Relaxed structures: amorphous Sb56Si14S30

A learned potential made each cell by melting and quenching, and DFT then relaxed it at 0 K.

A cell of the glass, with its volume free (30 S, 56 Sb and 14 Si atoms), relaxed in r2SCAN+rVV10:
100
Lattice="14.3537 0 0 0 14.3537 0 0 0 14.3537" pbc="T T T"
Sb 8.647 12.802 0.435
Sb 11.007 0.985 0.681
Sb 3.698 4.075 0.897
Sb 12.89 3.132 1.227
Sb 10.804 11.054 1.2
Si 6.849 8.676 1.3
S 11.192 6.49 1.357
Sb 12.707 13.214 1.602
S 5.77 6.868 1.683
S 5.767 10.454 1.722
Sb 6.29 2.69 1.763
Si 9.11 6.532 1.833
Sb 5.358 0.052 1.911
S 8.64 8.532 2.452
Sb 0.579 10.111 2.504
Sb 0.465 5.857 2.599
Sb 0.368 1.559 2.735
Sb 2.493 7.904 2.892
Sb 9.396 1.347 3.16
S 12.859 8.91 3.202
Sb 7.653 13.338 3.258
Sb 2.212 3.683 3.38
S 8.383 5.37 3.481
Si 6.499 6.424 3.657
S 10.222 11.146 3.71
Sb 2.232 13.242 3.856
Sb 4.218 0.923 4.427
Sb 11.497 4.165 4.425
S 5.064 5.116 4.548
Si 11.695 9.973 4.642
Sb 11.207 14.103 4.721
S 6.299 8.051 5.025
Sb 4.092 11.282 4.993
Sb 13.062 1.891 5.088
Sb 13.554 6.114 5.172
S 2.705 7.795 5.393
Si 4.609 6.896 5.697
Sb 7.742 2.409 5.833
Sb 5.843 13.376 5.918
S 10.836 8.515 5.985
S 12.79 11.096 6.123
Sb 0.841 13.574 6.397
Sb 1.351 4.754 6.549
Sb 9.209 0.114 6.8
Sb 9.782 4.257 6.791
S 8.297 10.965 7.057
Si 12.158 9.47 7.372
Sb 2.41 11.345 7.39
Sb 13.68 3.074 7.64
Sb 2.654 1.028 7.679
S 14.011 8.425 7.723
S 4.49 6.242 7.76
Sb 6.084 1.945 8.249
Sb 10.757 2.03 8.328
S 5.219 9.666 8.315
S 7.744 7.619 8.374
Si 7.382 9.752 8.443
Si 5.676 7.651 8.829
Sb 4.109 13.168 8.842
S 0.862 5.541 8.951
S 11.597 6.195 9.239
Si 13.649 6.907 9.161
Sb 12.928 13.731 9.18
S 11.434 9.918 9.286
Sb 9.694 11.793 9.255
Sb 0.556 1.447 9.648
Sb 7.094 4.174 9.735
Sb 7.721 0.188 9.914
Sb 0.223 11.443 9.903
S 7.999 10.417 10.375
Sb 9.223 2.503 10.759
S 5.611 7.304 10.944
S 2.413 8.95 10.952
Sb 2.089 13.224 11.074
S 13.773 7.489 11.232
Si 11.823 6.664 11.31
Sb 3.873 1.976 11.606
S 2.825 5.443 11.747
Sb 11.739 0.169 11.807
Si 3.635 7.378 11.768
Sb 5.374 11.648 12.15
Sb 5.976 0.124 12.232
Sb 10.434 12.046 12.289
Sb 5.918 3.872 12.377
S 10.498 7.961 12.371
S 11.511 4.907 12.528
Sb 13.224 11.107 12.482
Si 2.277 9.523 13.047
Sb 0.198 3.023 13.173
Sb 14.04 13.68 13.424
Sb 2.917 12.003 13.585
Sb 7.677 1.948 13.709
Si 10.414 6.292 13.715
S 7.418 9.032 13.65
Sb 1.323 5.603 13.824
S 3.789 8.139 13.771
Sb 2.592 1.669 14.173
Sb 14.344 8.898 14.215
Si 6.81 11.038 14.233
S 8.413 5.806 14.276

A cell of the glass, with its volume free (30 S, 56 Sb and 14 Si atoms), relaxed in r2SCAN+rVV10:
100
Lattice="14.4034 0 0 0 14.4034 0 0 0 14.4034" pbc="T T T"
Sb 2.044 11.33 0.042
Sb 0.269 7.472 0.075
Sb 9.758 9.106 0.24
Sb 3.354 8.848 0.644
Sb 8.265 5.048 0.703
Sb 0.801 1.828 1.007
S 6.287 13.544 1.005
Sb 3.931 0.02 1.112
Si 7.482 0.858 1.135
Sb 13.25 14.173 1.333
Si 4.812 2.472 1.519
Sb 12.626 10.503 1.517
S 9.524 0.504 1.732
Sb 10.684 6.753 1.67
Sb 13.943 4.354 1.809
Sb 5.142 10.587 2.012
S 6.691 2.206 2.547
Sb 5.137 5.763 2.469
Sb 0.571 11.968 2.524
Sb 13.369 7.912 2.603
S 3.747 3.636 2.921
Sb 11.539 3.32 2.995
Sb 6.734 8.46 2.978
Sb 7.762 4.983 3.617
Sb 9.238 9.65 3.632
Sb 3.061 13.536 3.823
Sb 12.64 0.843 3.911
Sb 1.597 9.4 3.951
Sb 0.799 4.569 4.406
Sb 9.754 6.969 4.423
Sb 0.947 1.725 4.455
S 8.374 13.545 4.453
Sb 4.014 10.807 4.646
Sb 3.64 6.86 4.848
S 11.702 12.082 5.134
S 4.314 0.74 5.285
Sb 12.479 4.668 5.418
Si 9.667 12.353 5.689
Sb 5.835 8.426 5.794
Sb 12.047 9.648 5.775
S 8.712 10.468 5.969
Sb 4.175 4.398 6.301
Si 7.71 14.148 6.416
S 7.031 1.741 6.511
Sb 0.405 9.928 6.512
Sb 6.792 5.604 6.596
Si 0.005 1.799 6.842
S 12.482 2.699 6.956
Sb 0.461 7.113 7.028
Si 4.427 14.096 7.117
S 6.161 12.872 7.213
Sb 8.794 3.337 7.253
S 14.037 14.142 7.291
S 2.899 12.6 7.445
S 9.466 13.522 7.47
S 1.262 2.829 8.275
Sb 2.98 7.779 8.266
Sb 9.165 8.035 8.366
Sb 10.872 5.71 8.496
Si 1.355 13.678 8.452
Sb 11.436 9.826 8.608
S 4.432 1.107 8.74
Sb 3.705 5.101 9.119
Sb 13.021 7.473 9.234
Si 2.37 1.265 9.261
Sb 6.394 6.026 9.49
S 6.14 9.828 9.775
S 0.459 12.287 9.819
Sb 7.633 3.459 9.895
S 10.217 0.165 10.441
Sb 1.484 8.986 10.553
S 13.514 1.187 10.655
S 7.031 13.313 10.913
S 9.247 10.988 10.952
Sb 9.951 4.784 11.116
Sb 14.051 5.254 11.063
Si 7.061 11.124 11.063
Sb 8.769 7.411 11.304
Si 0.02 13.739 11.307
Si 9.058 13.052 11.424
S 3.064 10.575 11.472
Si 2.519 1.578 11.628
Sb 2.268 6.393 11.642
Si 11.872 0.376 11.761
S 4.53 1.719 12.224
Sb 11.334 8.348 12.29
Sb 4.808 8.994 12.341
S 12.769 12.946 12.394
S 1.789 14.087 12.438
Sb 0.964 3.251 12.887
S 6.334 10.776 13.062
S 11.418 1.736 13.349
Sb 12.447 5.914 13.36
Sb 14.034 10.066 13.419
S 9.679 13.007 13.471
S 7.895 1.637 13.55
Sb 5.167 3.785 13.627
Si 9.704 0.656 14.033
Sb 2.657 5.148 14.259
Sb 7.302 7.556 14.271

A cell of the glass, with its volume free (30 S, 56 Sb and 14 Si atoms), relaxed in r2SCAN+rVV10:
100
Lattice="14.3367 0 0 0 14.3367 0 0 0 14.3367" pbc="T T T"
S 8.334 12.682 0.046
Sb 3.735 9.827 0.225
S 6.295 1.294 0.261
Si 8.781 6.225 0.446
Sb 12.785 9.842 0.413
Si 8.189 0.392 0.605
S 9.307 4.159 0.602
S 3.226 3.798 0.76
Sb 0.096 12.118 0.998
S 4.575 6.908 1.832
Sb 0.121 8.054 1.954
Sb 5.847 9.266 2.09
S 6.064 12.211 2.175
Si 6.502 1.786 2.342
S 0.163 4.608 2.276
S 11.967 1.99 2.383
Sb 1.881 10.278 2.375
Si 2.081 3.628 2.49
S 8.425 6.642 2.499
Sb 10.783 10.289 2.464
Si 8.574 4.489 2.582
S 8.418 0.885 2.672
S 6.546 3.869 2.808
S 1.27 1.691 3.066
Si 13.783 2.811 3.168
S 4.842 1.054 3.416
Sb 10.907 13.014 3.474
Si 5.203 13.258 3.699
Si 4.009 6.356 3.762
S 3.317 4.288 4.107
S 13.308 13.184 4.128
Sb 11.829 7.038 4.168
Si 11.195 2.487 4.346
S 9.817 4.174 4.276
Sb 12.777 9.706 4.425
S 3.232 12.722 4.402
Sb 8.494 9.812 4.551
Sb 5.617 9.471 5.001
S 13.068 3.171 5.142
Sb 1.851 7.16 5.118
Sb 5.954 6.662 5.443
S 10.258 1.138 5.603
S 6.258 13.076 5.585
Sb 1.294 9.89 5.772
Sb 9.57 12.225 5.938
Sb 9.75 7.65 6.087
Si 4.264 12.759 6.297
Sb 13.448 6.322 6.474
Sb 6.695 2.824 6.604
Sb 13.671 12.849 6.552
Sb 0.99 0.921 6.711
Sb 11.306 9.984 6.899
Sb 3.764 6.74 7.34
Sb 11.342 4.459 7.651
Sb 11.43 14.204 7.716
Sb 3.744 10.66 7.766
Sb 3.542 0.351 7.888
Sb 13.928 8.807 7.865
Sb 4.211 3.933 8.03
Sb 8.412 4.584 8.094
Sb 0.855 4.284 8.178
Sb 6.836 0.682 8.497
Sb 5.993 9.019 8.591
Sb 13.534 1.998 8.744
S 7.846 10.746 9.016
Sb 2.897 12.579 9.8
S 12.775 12.918 9.773
Sb 5.869 5.378 9.931
Sb 8.709 2.479 10.052
Sb 14.112 6.146 10.103
Sb 2.342 8.282 10.098
Sb 11.385 5.285 10.346
S 8.746 7.621 10.481
Si 8.885 9.777 10.547
S 10.993 10.106 10.497
Sb 5.117 1.357 10.748
Si 11.243 12.197 10.942
S 9.334 13.216 10.931
Sb 11.659 2.55 11.097
Sb 0.76 0.747 11.194
Sb 4.786 9.294 11.272
Sb 2.491 3.064 11.36
Sb 5.242 12.708 11.456
Sb 3.953 6.5 11.73
Sb 6.721 3.467 11.91
Sb 0.375 9.076 12.102
Sb 0.593 4.956 12.556
Si 8.556 7.927 12.582
S 8.137 10.01 12.56
Sb 1.058 11.931 12.606
S 11.668 12.51 13.047
Si 9.776 13.452 13.011
Sb 12.693 3.647 13.623
S 7.092 6.739 13.563
S 9.766 1.137 13.692
S 10.265 7.36 13.762
Sb 14.159 1.174 13.877
Sb 2.655 1.644 13.86
Sb 3.573 12.62 13.852
Sb 1.754 7.385 13.963

A cell of the glass, with its volume free (30 S, 56 Sb and 14 Si atoms), relaxed in r2SCAN+rVV10:
100
Lattice="14.4153 0 0 0 14.4153 0 0 0 14.4153" pbc="T T T"
Sb 9.038 2.434 0.053
S 10.221 9.224 0.083
S 6.911 10.704 0.12
Sb 4.696 0.87 0.457
Sb 9.619 5.162 0.804
Sb 6.559 3.037 1.297
S 12.671 7.191 1.516
Sb 4.043 5.844 1.654
Si 9.516 13.098 1.723
S 1.29 8.869 1.813
S 1.47 12.407 1.861
Sb 0.549 1.229 2.127
Sb 6.546 7.289 2.148
Si 10.647 9.892 2.084
S 12.642 10.697 2.122
S 7.781 14.182 2.168
S 4.283 10.152 2.277
Si 13.692 8.849 2.428
S 11.142 14.256 2.416
Sb 0.559 4.083 2.548
Si 2.211 10.684 2.641
Sb 9.435 1.684 2.818
S 9.202 11.277 2.776
Sb 3.275 1.148 3.005
Sb 12.061 3.598 3.048
Sb 7.859 4.929 3.08
Si 11.851 7.186 3.499
S 10.091 8.385 3.492
Sb 3.957 3.844 3.889
Si 4.192 9.691 4.335
S 13.451 8.22 4.461
Sb 5.583 13.735 4.535
S 11.33 5.457 4.559
Sb 14.104 0.132 4.696
S 2.321 10.564 4.81
Sb 6.308 2.1 4.94
S 4.317 7.631 4.989
S 5.963 10.385 5.328
Sb 0.76 3.795 5.442
Sb 12.609 2.403 5.61
S 7.864 7.305 5.801
Sb 11.657 11.943 5.826
Sb 8.079 12.906 5.915
Si 6.036 8.386 6.015
Sb 1.937 1.223 6.216
Sb 9.222 1.022 6.5
Sb 1.106 6.459 6.715
Sb 13.86 10.352 6.955
Sb 4.138 13.431 7.079
Sb 4.963 1.749 7.525
Sb 9.754 10.528 7.537
Sb 11.579 14.182 7.691
Sb 3.332 4.947 7.808
Si 7.433 6.822 7.84
S 7.058 4.707 7.974
S 5.884 8.258 8.138
Sb 11.944 8.583 8.162
Sb 6.606 12.503 8.445
Sb 0.578 1.389 8.759
Sb 7.421 0.774 8.943
S 10.43 3.743 8.875
Sb 13.797 5.572 8.86
Sb 0.244 12.262 8.854
Sb 2.191 8.441 8.976
Si 8.668 4.832 9.361
S 8.906 6.971 9.358
Sb 10.035 12.593 9.522
Sb 1.585 3.882 9.776
Sb 2.668 11.09 9.988
Sb 4.091 6.582 10.123
Sb 2.683 0.119 10.28
Sb 12.586 11.708 10.722
Sb 0.328 7.447 10.892
Sb 12.183 8.905 10.941
Si 10.332 3.321 10.992
Sb 4.402 2.381 11.114
S 10.553 1.207 11.293
S 8.289 3.987 11.278
Sb 5.302 12.84 11.537
S 13.837 2.3 11.608
S 5.388 9.148 11.601
S 8.596 10.399 11.757
Sb 6.687 0.833 12.02
S 11.47 4.722 12.127
Si 6.553 10.74 12.404
Si 12.376 0.971 12.472
Sb 2.585 6.149 12.548
Sb 1.612 10.519 12.581
Sb 1.526 0.095 12.963
Si 13.056 3.624 13.13
Sb 13.298 13.037 13.172
Sb 3.739 8.7 13.429
Sb 2.943 2.697 13.61
Sb 5.429 4.85 13.746
Si 8.923 10.774 13.829
Sb 7.594 6.785 13.912
Sb 3.399 12.5 13.894
S 9.796 12.719 14.033
S 14.305 4.877 14.085
S 12.198 2.051 14.331

A cell of the glass, with its volume free (30 S, 56 Sb and 14 Si atoms), relaxed in r2SCAN+rVV10:
100
Lattice="14.4655 0 0 0 14.4655 0 0 0 14.4655" pbc="T T T"
S 13.638 10.407 0.014
Sb 4.49 12.151 0.317
S 10.378 14.16 0.313
S 1.563 2.865 0.703
Sb 8.516 3.207 0.688
Si 8.442 0.601 0.801
Sb 14.006 4.306 0.875
Sb 11.424 7.445 1.32
Sb 4.96 7.317 1.363
S 12.887 2.098 1.496
S 0.963 13.914 1.615
Sb 6.769 10.95 1.707
Si 0.407 1.528 1.871
Sb 5.819 3.276 1.911
Sb 2.643 10.613 1.952
Sb 8.681 7.2 2.252
Sb 11.362 10.099 2.748
S 7.757 14.278 2.662
S 4.129 0.162 3.111
Sb 2.265 6.042 3.084
S 14.378 5.165 3.151
Sb 9.721 2.746 3.312
Sb 4.915 9.444 3.343
Si 2.026 14.338 3.415
Sb 11.788 13.157 3.52
Sb 6.054 5.436 3.815
S 1.004 1.666 3.95
Sb 7.099 1.802 4.041
Sb 8.863 9.547 4.066
Sb 3.69 3.82 4.191
Sb 9.933 5.456 4.273
Sb 12.676 8.338 4.627
S 2.195 12.952 5.031
Sb 12.305 1.646 5.129
S 5.765 12.459 5.104
Si 4.148 13.842 5.093
Sb 9.588 12.931 5.319
Sb 0.371 10.069 5.352
Sb 13.283 12.425 5.799
Sb 12.621 4.45 6
Sb 1.847 6.891 5.953
Sb 7.817 4.764 6.125
Sb 10.482 8.727 6.415
S 7.351 7.181 6.546
S 4.116 0.954 6.575
Sb 3.825 8.764 6.84
Sb 10.111 1.028 6.871
Sb 14.304 0.915 7.084
Sb 2.802 4.421 7.076
Si 6.111 12.274 7.21
S 7.295 10.519 7.301
Sb 11.087 11.454 7.332
Si 5.694 7.254 7.902
S 6.997 14.051 7.981
Sb 0.056 3.75 8.066
Sb 13.901 7.221 8.09
Sb 14.424 10.073 8.211
S 4.233 12.338 8.24
Sb 10.884 4.006 8.29
Si 4.9 14.385 8.284
Sb 12.104 0.064 8.715
Sb 5.045 4.952 8.924
Sb 11.241 6.78 9.317
Sb 2.528 9.345 9.373
Si 7.426 10.033 9.397
S 6.435 8.207 9.748
S 1.429 14.155 9.838
S 9.47 9.87 10.046
S 4.782 0.997 10.087
Sb 1.444 6.781 10.09
Sb 12.492 2.519 10.293
Sb 7.933 3.425 10.394
S 2.044 3.08 10.708
S 6.805 11.586 10.705
Si 2.726 1.112 10.78
S 9.78 13.396 11.194
Sb 12.762 5.414 11.322
S 12.8 10.265 11.347
Si 8.866 11.465 11.3
Sb 8.754 5.995 11.444
Sb 4.398 6.358 11.431
Si 1.237 13.503 11.872
Sb 10.111 2.32 11.988
S 1.596 11.432 12.146
S 13.675 13.566 12.593
Sb 6.136 2.86 12.733
Sb 3.502 3.984 12.665
Si 13.983 11.454 12.665
S 2.679 0.299 12.778
Sb 0.257 7.005 12.789
Sb 4.613 10.016 12.785
Si 12.927 8.916 13.042
Sb 10.711 4.843 13.234
Sb 6.535 5.681 13.319
Si 9.214 13.28 13.267
S 9.152 11.141 13.382
S 10.953 8.272 13.478
S 7.326 14.175 13.633
Sb 6.852 8.796 14.204
Sb 2.731 8.52 14.393

A cell of the glass, with its volume free (30 S, 56 Sb and 14 Si atoms), relaxed in r2SCAN+rVV10:
100
Lattice="14.4796 0 0 0 14.4796 0 0 0 14.4796" pbc="T T T"
S 1.88 0.135 0.01
Sb 11.449 9.457 0.001
Sb 8.406 8.623 0.682
S 10.953 3.291 0.79
Sb 4.737 4.671 1.175
Sb 2.094 5.954 1.17
Sb 12.448 7.057 1.227
S 0.113 2.907 1.441
Si 0.516 0.79 1.536
S 13.189 14.207 1.455
S 4.924 0.631 1.635
Sb 5.57 8.631 1.566
Si 3.033 14.162 1.748
S 7.282 12.1 1.846
Sb 2.157 8.733 1.854
Sb 10.989 11.597 1.887
S 3.254 12.076 1.931
Sb 9.02 4.486 1.964
Sb 13.823 11.885 2.244
S 8.864 0.694 2.364
Sb 6.13 6.244 3.107
Sb 10.29 6.882 3.124
S 1.722 0.471 3.27
Sb 14.082 8.528 3.279
Si 7.703 13.63 3.278
Sb 6.409 10.551 3.635
Si 5.517 14.43 3.592
Sb 11.791 1.912 3.972
Sb 8.976 2.455 4.159
Sb 10.341 10.304 4.315
Sb 4.066 12.279 4.281
Sb 14.455 5.938 4.49
Sb 3.469 8.787 4.508
S 5.249 1.799 4.712
Sb 3.7 5.915 4.663
Sb 8.632 12.309 5.363
Sb 11.734 6.005 5.497
Sb 10.71 14.282 5.611
Sb 8.04 7.509 5.728
Sb 1.124 9.788 5.855
Sb 12.741 12.422 6.328
Sb 12.567 2.72 6.614
Sb 12.276 8.673 6.56
Si 4.818 1.083 6.651
S 2.776 0.466 6.933
Sb 7.309 5.003 6.941
Sb 1.289 7.183 6.867
Sb 5.809 8.857 6.969
S 6.186 14.007 7.067
Sb 4.693 6.177 7.349
S 1.396 3.718 7.476
Sb 13.9 0.27 7.687
Sb 10.168 1.602 7.773
Sb 9.672 8.714 7.773
S 3.878 11.48 7.94
S 4.826 2.754 7.99
Si 2.767 2.212 8.141
Sb 13.42 6.847 8.493
Sb 10.898 12.024 8.585
Si 5.184 12.86 8.652
Sb 1.141 11.759 8.836
Sb 10.237 6.253 9.157
Sb 11.795 0.121 9.65
Si 0.947 3.721 9.574
S 13.298 3.49 9.767
Sb 7.551 5.588 9.756
Sb 6.703 8.369 9.786
S 6.887 12.121 9.784
Sb 2.023 9.283 10.122
Sb 13.093 10.963 10.124
S 4.513 14.259 10.146
S 2.122 2.053 10.164
S 7.914 0.956 10.441
S 1.599 5.554 10.407
Sb 13.823 8.322 10.947
Sb 9.027 9.709 10.935
Si 6.479 13.918 10.862
Sb 1.471 13.219 11.386
S 10.705 3.475 11.729
S 4.754 4.97 11.712
Sb 10.541 7.456 11.79
Si 12.821 3.366 11.852
Sb 4.955 9 12.097
Si 2.703 5.157 12.219
Sb 2.584 10.786 12.508
Sb 13.349 12.54 12.505
Si 8.106 0.866 12.571
S 13.709 1.651 12.744
S 6.577 13.929 12.989
S 13.66 4.888 13.086
Sb 7.314 10.386 13.159
S 10.063 0.408 13.279
S 2.336 3.316 13.274
S 2.229 6.899 13.327
S 7.869 2.79 13.45
Sb 5.754 6.428 13.536
Si 10.001 2.54 13.575
Sb 8.691 6.147 13.672
Si 0.266 3.207 13.82
Sb 14.286 10.391 14.199
